Relaxed crystal structures

YFeSi (P4/nmm), relaxed in PBEsol:
{"group": "P4/nmm", "origin": 2, "cell": {"a": 3.991, "c": 6.453}, "sites": [["Y", "2c", 0.25, 0.25, 0.6839], ["Fe", "2a", 0.75, 0.25, 0], ["Si", "2c", 0.25, 0.25, 0.1778]]}

Fe4AlSi3 (R3), relaxed in PBEsol:
{"group": "R3", "cell": {"a": 6.238, "c": 7.788}, "sites": [["Fe", "3a", 0, 0, 0.14], ["Fe", "9b", 0.0765, 0.653, 0.2805], ["Al", "3a", 0, 0, 0.8417], ["Si", "9b", 0.2749, 0.0439, 0.3818]]}

NbFeSi (Pnma), relaxed in PBEsol:
{"group": "Pnma", "cell": {"a": 6.161, "b": 3.703, "c": 6.916}, "sites": [["Nb", "4c", 0.0134, 0.25, 0.6886], ["Fe", "4c", 0.1466, 0.25, 0.0662], ["Si", "4c", 0.2789, 0.25, 0.387]]}

LuFeSi (Pnma), relaxed in PBEsol:
{"group": "Pnma", "cell": {"a": 6.661, "b": 4.102, "c": 6.699}, "sites": [["Lu", "4c", 0.9847, 0.25, 0.6896], ["Fe", "4c", 0.1524, 0.25, 0.0642], ["Si", "4c", 0.3045, 0.25, 0.3939]]}
